Relaxed crystal structures

Li3SbS4 (Pmn21), relaxed in HSE06:
{"group": "Pmn2_1", "cell": {"a": 7.973, "b": 6.859, "c": 6.42}, "sites": [["Li", "2a", 0, 0.1539, 0], ["Li", "4b", 0.2465, 0.3262, 0.4956], ["Sb", "2a", 0, 0.8278, 0.4928], ["S", "2a", 0, 0.1486, 0.6151], ["S", "2a", 0, 0.8198, 0.1283], ["S", "4b", 0.2401, 0.6675, 0.6131]]}

Ag3AsSe4 (Pmn21), relaxed in HSE06:
{"group": "Pmn2_1", "cell": {"a": 8.294, "b": 7.317, "c": 6.946}, "sites": [["Ag", "2a", 0, 0.1472, 0], ["Ag", "4b", 0.2369, 0.3106, 0.4624], ["As", "2a", 0, 0.8177, 0.4805], ["Se", "2a", 0, 0.1132, 0.6089], ["Se", "2a", 0, 0.8112, 0.1434], ["Se", "4b", 0.2312, 0.6606, 0.5861]]}

Au3AsS4 (Pmn21), relaxed in HSE06:
{"group": "Pmn2_1", "cell": {"a": 8.512, "b": 7.775, "c": 6.462}, "sites": [["Au", "2a", 0, -0.0065, 0], ["Au", "4b", 0.1799, 0.191, 0.4106], ["As", "2a", 0, 0.7853, 0.5368], ["S", "2a", 0, 0.0669, 0.6405], ["S", "2a", 0, 0.7495, 0.2053], ["S", "4b", 0.2163, 0.6631, 0.6358]]}
